Relaxed surfaces of SnAl7Cu24 (Pm-3m)

Miller indices refer to the conventional cell with roughly a = 7.3 Å. A slab's termination, or an adsorbate's site, needn't be the most stable one. Unless it was free, the lattice is the bulk crystal's, which may come from another functional.

A (111) slab (21 Al, 72 Cu and 3 Sn atoms), relaxed in r2SCAN with the first 32 atoms held:
96
Lattice="10.3692 0 0 5.1846 8.98 0 0 0 24.9215" pbc="T T F"
Al 2.592 1.497 11.425
Al 7.777 1.497 11.425
Cu 10.369 1.533 11.373
Cu 9.077 3.749 11.425
Cu 11.661 3.749 11.425
Al 5.185 5.987 11.425
Cu 7.785 5.987 11.425
Al 10.369 5.987 11.425
Cu 12.953 5.987 11.425
Cu 6.512 8.213 11.373
Cu 9.077 8.225 11.425
Cu 11.661 8.225 11.425
Cu 14.226 8.213 11.373
Cu 5.185 1.46 11.477
Cu 3.857 3.76 11.477
Cu 6.512 3.76 11.477
Sn 0 0 13.541
Cu 2.656 0 13.541
Al 5.185 0 13.541
Cu 7.714 0 13.541
Cu 3.893 2.247 13.548
Cu 6.477 2.247 13.548
Cu 1.328 2.3 13.541
Cu 9.041 2.3 13.541
Al 2.592 4.49 13.541
Cu 5.185 4.485 13.548
Al 7.777 4.49 13.541
Cu 10.369 4.495 13.535
Cu 3.857 6.68 13.541
Cu 6.512 6.68 13.541
Cu 9.077 6.733 13.535
Cu 11.661 6.733 13.535
Al 0 0 7.116
Al 7.782 4.493 7.086
Al 12.957 4.493 7.086
Al 10.369 8.975 7.086
Cu 3.826 2.209 7.151
Cu 6.543 2.209 7.151
Cu 9.077 2.243 7.231
Cu 11.661 2.243 7.231
Cu 10.369 4.501 7.246
Cu 5.185 4.562 7.151
Cu 6.481 6.74 7.231
Cu 9.083 6.729 7.246
Cu 11.656 6.729 7.246
Cu 14.257 6.74 7.231
Cu 7.773 8.977 7.231
Cu 12.965 8.977 7.231
Cu 1.29 0.745 9.316
Cu 3.865 0.691 9.326
Cu 6.504 0.691 9.326
Cu 9.079 0.745 9.316
Cu 2.531 3.002 9.326
Sn 5.185 2.993 9.263
Cu 7.838 3.002 9.326
Al 10.369 3.001 9.285
Cu 9.075 5.239 9.325
Cu 11.664 5.239 9.325
Cu 3.85 5.287 9.326
Cu 6.519 5.287 9.326
Cu 5.185 7.49 9.316
Al 7.783 7.48 9.285
Cu 10.369 7.482 9.325
Al 12.955 7.48 9.285
Cu 3.896 0.751 15.638
Cu 6.473 0.751 15.638
Cu 2.599 2.999 15.638
Cu 7.77 2.999 15.638
Cu 3.887 5.23 15.638
Cu 6.482 5.23 15.638
Cu 9.089 5.248 15.643
Cu 11.649 5.248 15.643
Cu 10.369 7.464 15.643
Cu 1.345 0.776 15.688
Cu 9.024 0.776 15.688
Al 5.185 2.993 15.66
Al 10.369 3.007 15.666
Cu 5.185 7.427 15.688
Al 7.788 7.477 15.666
Al 12.95 7.477 15.666
Cu 5.185 1.503 17.712
Cu 10.369 1.486 17.714
Cu 3.894 3.739 17.712
Cu 6.475 3.739 17.712
Cu 9.039 3.707 17.712
Cu 11.699 3.707 17.712
Cu 7.73 5.975 17.712
Cu 13.008 5.975 17.712
Cu 6.471 8.237 17.714
Cu 14.267 8.237 17.714
Cu 9.06 8.278 17.712
Cu 11.678 8.278 17.712
Al 2.603 1.503 17.858
Al 7.767 1.503 17.858
Al 5.185 5.975 17.858
Sn 10.369 5.987 18.239

A (100) slab (14 Al, 48 Cu and 2 Sn atoms), relaxed in r2SCAN with the first 32 atoms held:
64
Lattice="7.3321 0 0 0 7.3321 0 0 0 27.1054" pbc="T T F"
Cu 1.878 0 10.755
Cu 5.454 0 10.755
Cu 3.666 1.839 10.794
Cu 0 1.878 10.755
Cu 1.839 3.666 10.794
Cu 5.493 3.666 10.794
Cu 0 5.454 10.755
Cu 3.666 5.493 10.794
Sn 0 0 12.633
Al 3.666 0 12.633
Cu 1.878 1.878 12.633
Cu 5.454 1.878 12.633
Al 0 3.666 12.633
Al 3.666 3.666 12.633
Cu 1.878 5.454 12.633
Cu 5.454 5.454 12.633
Cu 1.878 0 14.511
Cu 5.454 0 14.511
Cu 3.666 1.839 14.472
Cu 0 1.878 14.511
Cu 1.839 3.666 14.472
Cu 5.493 3.666 14.472
Cu 0 5.454 14.511
Cu 3.666 5.493 14.472
Al 0 0 16.299
Al 3.666 0 16.299
Cu 1.839 1.839 16.299
Cu 5.493 1.839 16.299
Al 0 3.666 16.299
Al 3.666 3.666 16.299
Cu 1.839 5.493 16.299
Cu 5.493 5.493 16.299
Cu 1.832 0 7.274
Cu 5.5 0 7.274
Cu 0 1.832 7.274
Cu 3.666 1.839 7.276
Cu 1.839 3.666 7.276
Cu 5.493 3.666 7.276
Cu 0 5.5 7.274
Cu 3.666 5.493 7.276
Al 0 0 8.962
Al 3.666 0 8.957
Cu 1.836 1.836 8.994
Cu 5.496 1.836 8.994
Al 0 3.666 8.957
Al 3.666 3.666 8.98
Cu 1.836 5.496 8.994
Cu 5.496 5.496 8.994
Cu 1.796 0 18.123
Cu 5.536 0 18.123
Cu 0 1.796 18.123
Cu 3.666 1.829 18.084
Cu 1.829 3.666 18.084
Cu 5.503 3.666 18.084
Cu 0 5.536 18.123
Cu 3.666 5.503 18.084
Cu 1.874 1.874 19.841
Cu 5.458 1.874 19.841
Cu 1.874 5.458 19.841
Cu 5.458 5.458 19.841
Al 3.666 0 19.862
Al 0 3.666 19.862
Al 3.666 3.666 19.917
Sn 0 0 20.512

A (211) slab (28 Al, 96 Cu and 4 Sn atoms), relaxed in r2SCAN with the first 40 atoms held:
128
Lattice="10.3692 0 0 0 12.6996 0 0 0 26.2438" pbc="T T F"
Cu 1.292 2.117 11.635
Cu 9.077 2.117 11.635
Cu 3.857 2.168 11.646
Cu 6.512 2.168 11.646
Cu 1.328 8.466 11.573
Cu 3.893 8.46 11.625
Cu 6.477 8.46 11.625
Cu 9.041 8.466 11.573
Cu 0 10.635 12.339
Cu 0 4.226 12.381
Al 2.592 4.233 12.376
Cu 5.185 4.24 12.371
Al 7.777 4.233 12.376
Cu 5.185 10.531 12.412
Al 2.592 10.583 12.376
Al 7.777 10.583 12.376
Cu 1.292 0.007 13.127
Cu 9.077 0.007 13.127
Cu 1.328 6.298 13.106
Cu 3.893 6.35 13.117
Cu 6.477 6.35 13.117
Cu 9.041 6.298 13.106
Cu 3.857 0 13.179
Cu 6.512 0 13.179
Al 0 2.117 13.873
Cu 2.584 2.117 13.873
Al 5.185 2.117 13.873
Cu 7.785 2.117 13.873
Sn 0 8.466 13.873
Cu 2.656 8.466 13.873
Al 5.185 8.466 13.873
Cu 7.714 8.466 13.873
Cu 1.292 4.226 14.619
Cu 3.857 4.233 14.566
Cu 6.512 4.233 14.566
Cu 9.077 4.226 14.619
Cu 1.328 10.635 14.639
Cu 3.893 10.583 14.628
Cu 6.477 10.583 14.628
Cu 9.041 10.635 14.639
Cu 1.289 8.654 7.349
Cu 3.9 8.671 7.339
Cu 6.469 8.671 7.339
Cu 9.08 8.654 7.349
Sn 0 4.253 7.63
Al 0 10.725 7.825
Al 5.185 10.748 7.798
Al 5.185 4.449 8.007
Cu 2.587 10.692 7.958
Cu 7.783 10.692 7.958
Cu 2.639 4.427 8.088
Cu 7.73 4.427 8.088
Cu 3.844 0.055 8.572
Cu 6.525 0.055 8.572
Cu 1.294 6.452 8.611
Cu 3.889 6.484 8.576
Cu 6.481 6.484 8.576
Cu 9.075 6.452 8.611
Cu 1.289 0.027 8.677
Cu 9.08 0.027 8.677
Al 2.579 2.137 9.245
Al 7.79 2.137 9.245
Cu 5.185 2.205 9.219
Cu 0 2.114 9.374
Cu 0 8.497 9.448
Al 2.596 8.491 9.414
Al 7.773 8.491 9.414
Cu 5.185 8.496 9.453
Cu 3.869 10.56 10.141
Cu 6.5 10.56 10.141
Cu 1.278 4.21 10.167
Cu 3.885 4.208 10.177
Cu 6.484 4.208 10.177
Cu 9.091 4.21 10.167
Cu 1.288 10.602 10.154
Cu 9.081 10.602 10.154
Sn 5.185 0.048 10.845
Al 0 6.329 10.83
Al 5.185 6.338 10.826
Al 0 0.034 10.873
Cu 2.535 0.019 10.894
Cu 7.834 0.019 10.894
Cu 2.602 6.332 10.861
Cu 7.767 6.332 10.861
Cu 5.185 6.297 15.322
Cu 0 0.022 15.411
Cu 5.185 0.011 15.432
Cu 0 6.269 15.381
Al 2.602 6.305 15.359
Al 7.767 6.305 15.359
Al 2.592 0.019 15.453
Al 7.777 0.019 15.453
Cu 3.898 2.154 16.038
Cu 6.472 2.154 16.038
Cu 1.299 2.149 16.057
Cu 9.07 2.149 16.057
Cu 1.346 8.426 16.143
Cu 3.894 8.417 16.083
Cu 6.476 8.417 16.083
Cu 9.023 8.426 16.143
Al 0 10.525 16.822
Cu 2.593 10.517 16.792
Al 5.185 10.503 16.815
Cu 7.776 10.517 16.792
Cu 2.554 4.199 16.87
Cu 7.815 4.199 16.87
Al 0 4.19 17.01
Cu 3.847 6.353 17.547
Cu 6.522 6.353 17.547
Sn 5.185 4.156 17.57
Cu 1.29 6.293 17.556
Cu 9.08 6.293 17.556
Cu 1.282 12.525 17.704
Cu 3.859 12.471 17.698
Cu 6.511 12.471 17.698
Cu 9.087 12.525 17.704
Cu 0 1.877 18.122
Cu 5.185 1.698 18.169
Al 2.604 1.863 18.187
Al 7.765 1.863 18.187
Cu 0 8.325 18.285
Cu 5.185 8.322 18.283
Al 2.585 8.289 18.449
Al 7.785 8.289 18.449
Cu 1.301 10.349 18.906
Cu 3.887 10.327 18.916
Cu 6.482 10.327 18.916
Cu 9.068 10.349 18.906

A (110) slab (14 Al, 48 Cu and 2 Sn atoms), relaxed in r2SCAN with the first 24 atoms held:
64
Lattice="7.3321 0 0 0 10.3692 0 0 0 24.6492" pbc="T T F"
Cu 1.878 1.328 10.997
Cu 5.454 1.328 10.997
Cu 1.839 3.893 11.033
Cu 5.493 3.893 11.033
Cu 1.839 6.477 11.033
Cu 5.493 6.477 11.033
Cu 1.878 9.041 10.997
Cu 5.454 9.041 10.997
Sn 0 0 12.325
Al 3.666 0 12.325
Cu 3.666 2.601 12.325
Cu 0 2.656 12.325
Al 0 5.185 12.325
Al 3.666 5.185 12.325
Cu 0 7.714 12.325
Cu 3.666 7.769 12.325
Cu 1.839 3.893 13.617
Cu 5.493 3.893 13.617
Cu 1.839 6.477 13.617
Cu 5.493 6.477 13.617
Cu 1.878 1.328 13.652
Cu 5.454 1.328 13.652
Cu 1.878 9.041 13.652
Cu 5.454 9.041 13.652
Sn 0 5.185 6.943
Al 0 0 7.24
Cu 0 2.539 7.299
Cu 0 7.83 7.299
Cu 1.829 1.281 8.467
Cu 5.503 1.281 8.467
Cu 1.826 3.901 8.491
Cu 5.506 3.901 8.491
Cu 1.826 6.469 8.491
Cu 5.506 6.469 8.491
Cu 1.829 9.088 8.467
Cu 5.503 9.088 8.467
Al 3.666 2.609 9.623
Al 3.666 7.76 9.623
Cu 3.666 0 9.669
Al 0 2.606 9.729
Cu 3.666 5.185 9.698
Al 0 7.763 9.729
Cu 0 0 9.755
Cu 0 5.185 9.808
Cu 3.666 0 14.826
Cu 3.666 5.185 14.805
Al 3.666 2.609 14.918
Al 3.666 7.761 14.918
Cu 0 0 15.05
Al 0 2.6 15.031
Cu 0 5.185 14.958
Al 0 7.769 15.031
Cu 1.844 1.289 16.188
Cu 5.488 1.289 16.188
Cu 1.84 3.909 16.169
Cu 5.492 3.909 16.169
Cu 1.84 6.461 16.169
Cu 5.492 6.461 16.169
Cu 1.844 9.08 16.188
Cu 5.488 9.08 16.188
Cu 3.666 2.603 17.331
Cu 3.666 7.766 17.331
Al 3.666 0 17.368
Al 3.666 5.185 17.359
